Relaxed surfaces of RuIn3 (P42/mnm)

Miller indices refer to the conventional cell with roughly a = 7.0 Å, c = 7.3 Å. A slab's termination, or an adsorbate's site, needn't be the most stable one. Unless it was free, the lattice is the bulk crystal's, which may come from another functional.

A (111) slab (72 In and 24 Ru atoms), relaxed in r2SCAN:
96
Lattice="9.9324 0 0 0 17.6544 0 0 0 26.7371" pbc="T T F"
In 2.418 1.558 7.305
In 7.515 1.558 7.305
In 4.966 2.895 7.498
In 0 10.97 7.639
In 1.6 7.689 8.429
In 8.332 7.689 8.429
In 3.335 16.256 8.369
In 6.598 16.256 8.369
Ru 4.966 14.136 8.532
Ru 0 5.482 8.609
In 4.966 11.405 8.7
In 0 2.658 8.886
In 2.476 4.616 8.938
In 7.457 4.616 8.938
In 2.426 13.331 8.892
In 7.506 13.331 8.892
In 4.966 6.631 9.241
In 0 15.491 9.191
Ru 1.414 0.189 9.348
Ru 8.518 0.189 9.348
Ru 3.709 9.025 9.479
Ru 6.223 9.025 9.479
Ru 0 12.784 9.805
Ru 4.966 4.064 9.91
In 3.379 1.782 10.342
In 6.553 1.782 10.342
In 1.633 10.547 10.285
In 8.3 10.547 10.285
In 4.966 14.459 11.112
In 0 5.735 11.176
In 2.626 7.624 11.42
In 7.306 7.624 11.42
In 2.349 16.423 11.351
In 7.584 16.423 11.351
In 0 0.899 11.58
In 4.966 9.746 11.704
In 1.552 13.438 12.062
In 8.381 13.438 12.062
In 3.407 4.642 12.155
In 6.525 4.642 12.155
Ru 4.966 2.33 12.53
Ru 0 11.139 12.458
In 0 8.52 12.979
In 4.966 17.327 12.973
Ru 3.37 15.065 13.329
Ru 6.562 15.065 13.329
In 2.483 1.842 13.369
In 7.449 1.842 13.369
Ru 1.596 6.274 13.408
Ru 8.336 6.274 13.408
In 2.483 10.669 13.369
In 7.449 10.669 13.369
In 0 4.012 13.764
In 4.966 12.819 13.758
Ru 0 1.354 14.207
Ru 4.966 10.2 14.279
In 1.559 16.696 14.582
In 8.374 16.696 14.582
In 3.415 7.9 14.675
In 6.518 7.9 14.675
In 0 11.593 15.033
In 4.966 2.785 15.157
In 2.34 13.714 15.318
In 7.592 13.714 15.318
In 2.617 4.916 15.386
In 7.315 4.916 15.386
In 0 6.88 15.625
In 4.966 15.604 15.561
In 1.587 1.902 16.395
In 8.345 1.902 16.395
In 3.334 10.792 16.452
In 6.599 10.792 16.452
Ru 0 17.275 16.827
Ru 4.966 8.555 16.932
Ru 1.257 12.313 17.258
Ru 8.675 12.313 17.258
Ru 3.552 3.495 17.389
Ru 6.38 3.495 17.389
In 4.966 5.847 17.546
In 0 14.708 17.496
In 2.54 8.008 17.845
In 7.392 8.008 17.845
In 2.49 16.722 17.8
In 7.442 16.722 17.8
In 4.966 1.026 17.852
In 0 9.934 18.038
Ru 4.966 15.856 18.129
Ru 0 7.203 18.205
In 3.366 13.65 18.308
In 6.567 13.65 18.308
In 1.631 5.083 18.368
In 8.301 5.083 18.368
In 4.966 10.368 19.098
In 0 0.789 19.239
In 2.548 2.126 19.432
In 7.384 2.126 19.432

A (111) slab (36 In and 12 Ru atoms), relaxed in r2SCAN with the first 16 atoms held:
48
Lattice="9.9324 0 0 4.9662 8.8272 0 0 0 25.958" pbc="T T F"
In 3.425 4.665 11.316
In 6.507 4.665 11.316
Ru 4.966 2.367 11.627
In 9.932 8.549 12.095
In 2.483 1.842 12.398
In 7.449 1.842 12.398
Ru 8.382 6.256 12.398
Ru 11.483 6.256 12.398
In 9.932 3.963 12.701
Ru 9.932 1.317 13.169
In 6.507 7.846 13.48
In 13.358 7.846 13.48
In 4.966 2.902 14.259
In 7.449 4.859 14.451
In 12.416 4.859 14.451
In 9.932 6.815 14.642
In 8.277 7.576 7.438
In 11.588 7.576 7.438
Ru 9.932 5.391 7.578
In 9.932 2.615 7.69
In 7.388 4.543 8.033
In 12.477 4.543 8.033
In 4.966 6.608 8.232
Ru 1.277 0.189 8.443
Ru 8.656 0.189 8.443
Ru 4.966 4.105 9.117
In 3.387 1.796 9.245
In 6.546 1.796 9.245
In 9.932 5.707 10.146
In 7.357 7.639 10.4
In 12.508 7.639 10.4
In 9.932 0.929 10.627
In 1.578 1.857 15.402
In 8.355 1.857 15.402
Ru 4.966 8.412 15.772
In 4.966 5.764 16.357
Ru 3.437 3.46 16.491
Ru 6.495 3.46 16.491
In 4.966 1.053 16.79
In 7.414 7.943 16.781
In 12.451 7.943 16.781
Ru 9.932 7.183 17.193
In 8.341 5.085 17.461
In 11.524 5.085 17.461
In 9.932 0.674 18.242
In 2.454 2.07 18.612
In 7.478 2.07 18.612
In 4.966 3.537 18.86

A (101) slab (36 In and 12 Ru atoms), relaxed in r2SCAN with the first 16 atoms held:
48
Lattice="7.0233 0 0 0 10.1283 0 0 0 28.41" pbc="T T F"
Ru 5.927 1.148 12.27
Ru 4.608 6.212 12.27
In 4.601 3.454 12.649
In 5.934 8.518 12.649
In 3.512 0.388 13.06
In 0 5.452 13.06
In 1.089 2.386 13.472
In 2.422 7.451 13.472
Ru 2.415 4.692 13.85
Ru 1.096 9.756 13.85
In 5.934 0.875 15.042
In 4.601 5.94 15.042
In 3.512 3.017 15.591
In 0 8.081 15.591
In 2.422 0.094 16.14
In 1.089 5.159 16.14
In 5.807 2.815 7.236
In 4.728 7.879 7.236
Ru 4.476 0.443 7.555
Ru 6.059 5.507 7.555
In 3.452 5.014 7.721
In 0.059 10.078 7.721
In 2.363 2.13 8.098
In 1.149 7.195 8.098
Ru 1 4.431 8.68
Ru 2.511 9.495 8.68
In 4.645 0.6 10.083
In 5.89 5.664 10.083
In 0.063 2.728 10.458
In 3.448 7.792 10.458
In 2.428 4.859 11.004
In 1.083 9.924 11.004
Ru 4.594 1.314 17.297
Ru 5.941 6.378 17.297
In 5.923 3.627 17.67
In 4.612 8.691 17.67
In 0.007 0.558 18.217
In 3.505 5.623 18.217
In 2.444 2.62 18.557
In 1.067 7.685 18.557
Ru 1.028 4.887 18.963
Ru 2.484 9.951 18.963
In 4.7 1.171 20.072
In 5.835 6.235 20.072
In 6.783 3.213 20.736
In 3.752 8.277 20.736
In 1.499 0.878 21.219
In 2.012 5.942 21.219

A (212) slab (60 In and 20 Ru atoms), relaxed in r2SCAN with the first 27 atoms held:
80
Lattice="10.1283 0 0 -4.8702 14.9303 0 0 0 25.5661" pbc="T T F"
In 5.452 3.43 11.215
In -2.047 10.895 11.215
In 2.386 2.545 11.971
Ru 1.342 13.758 12.033
In 5.159 10.057 12.101
Ru -0.372 2.667 12.329
In 5.94 6.381 12.258
In 0.388 0.127 12.405
In 7.451 1.291 12.423
In 3.017 7.592 12.405
In -1.417 13.892 12.387
Ru -3.722 12.517 12.48
In 0.094 8.803 12.552
In 0.875 5.127 12.709
Ru 4.692 1.426 12.777
In 3.648 12.639 12.839
In 8.081 4.288 13.595
In 0.582 11.753 13.595
Ru 1.342 7.15 14.414
In -2.484 10.867 14.351
In 5.159 3.449 14.481
In 1.069 14.703 14.638
Ru 4.886 10.989 14.71
In 3.017 0.984 14.785
In -1.417 7.285 14.768
In 5.646 8.449 14.785
In 2.58 9.614 14.803
In -0.263 8.53 7.263
In 3.205 12.056 7.306
In 0.315 13.384 7.251
In -2.643 14.694 7.35
In 7.378 0.785 7.41
In 7.972 6.118 7.487
Ru 5.93 12.405 7.484
Ru 4.659 1.027 7.628
In 0.056 4.29 7.648
In 5.313 7.223 7.788
Ru 0.87 10.88 7.867
In -1.811 11.167 7.944
In 5.771 3.42 8.057
Ru 4.707 14.41 8.13
In 2.796 2.638 8.612
In 5.367 10.052 8.593
In 2.414 9.207 9.417
In -0.14 1.679 9.639
Ru 6.259 5.441 9.665
In 3.469 5.617 9.868
In 0.437 6.762 9.928
Ru -0.362 9.313 9.971
In -4.139 12.985 9.988
In 2.975 14.095 10.031
Ru 1.156 4.17 10.055
In 7.473 7.939 10.133
In 4.949 0.475 10.152
In 0.794 11.826 10.305
Ru 4.683 8.071 10.363
In 8.521 4.338 10.497
In 0.047 2.153 14.794
Ru 6.423 5.901 14.82
In 3.657 6.015 15.144
In -4.003 13.495 15.071
Ru -0.184 9.746 15.243
In 0.541 5.177 16.14
In 3.25 12.566 16.216
In 0.257 11.846 16.746
Ru 1.276 0.72 16.766
In 7.714 4.082 16.808
Ru 4.921 4.443 17.025
In 1.132 8.045 17.054
Ru 0.016 2.824 17.239
In 5.886 10.801 17.211
Ru 1.349 14.231 17.178
In -1.884 9.074 17.297
In 8.526 0.648 17.434
In 2.688 3.078 17.48
In 6.398 6.726 17.454
In -1.265 14.521 17.525
In 5.667 1.934 17.578
In 3.251 6.206 18.179
In -4.238 13.516 18.236

A (100) slab (48 In and 16 Ru atoms), relaxed in r2SCAN:
64
Lattice="7.0233 0 0 0 14.5953 0 0 0 28.4666" pbc="T T F"
In 1.561 2.602 6.39
In 6.987 0.265 7.142
In 4.487 5.599 8.275
In 4.513 9.081 8.293
In 4.479 12.749 8.329
In 4.504 1.944 8.359
Ru 2.636 3.72 8.408
Ru 2.629 10.933 8.434
In 0.972 5.629 9.216
In 1 9.007 9.312
In 1.088 12.853 9.448
Ru 5.924 0.031 9.56
In 1.122 1.834 9.622
Ru 5.908 7.316 9.717
In 3.502 3.778 10.808
In 3.452 7.318 10.774
In 3.49 10.897 10.786
In 3.494 14.592 10.759
Ru 1.069 0.039 11.779
In 5.932 1.751 11.805
In 6.003 5.54 11.801
Ru 1.052 7.32 11.81
In 5.989 9.092 11.805
In 5.975 12.868 11.766
Ru 4.608 10.979 13.141
In 2.404 12.706 13.136
In 2.412 1.942 13.151
Ru 4.61 3.661 13.169
In 2.395 5.422 13.174
In 2.392 9.221 13.152
In 0.008 0.012 14.223
In 0.002 3.681 14.245
In 7.015 7.309 14.244
In 7.022 10.979 14.222
In 4.631 1.923 15.315
Ru 2.415 3.682 15.326
In 4.62 5.409 15.331
In 4.611 9.24 15.316
Ru 2.413 10.959 15.298
In 4.628 12.72 15.292
Ru 5.971 0.022 16.657
In 1.034 1.794 16.661
In 1.048 5.571 16.701
Ru 5.954 7.336 16.688
In 1.091 9.049 16.661
In 1.02 12.837 16.665
In 3.571 0.021 17.692
In 3.533 3.599 17.68
In 3.53 7.295 17.707
In 3.521 11.076 17.658
Ru 1.115 0.019 18.75
In 5.902 9.132 18.844
Ru 1.099 7.328 18.906
In 5.935 5.555 19.018
In 6.023 1.71 19.155
In 6.051 12.927 19.25
Ru 4.394 3.635 20.033
In 2.544 5.451 20.138
In 2.519 9.242 20.107
Ru 4.388 11.018 20.058
In 2.51 1.783 20.173
In 2.536 12.896 20.192
In 0.037 7.563 21.325
In 5.462 9.9 22.076
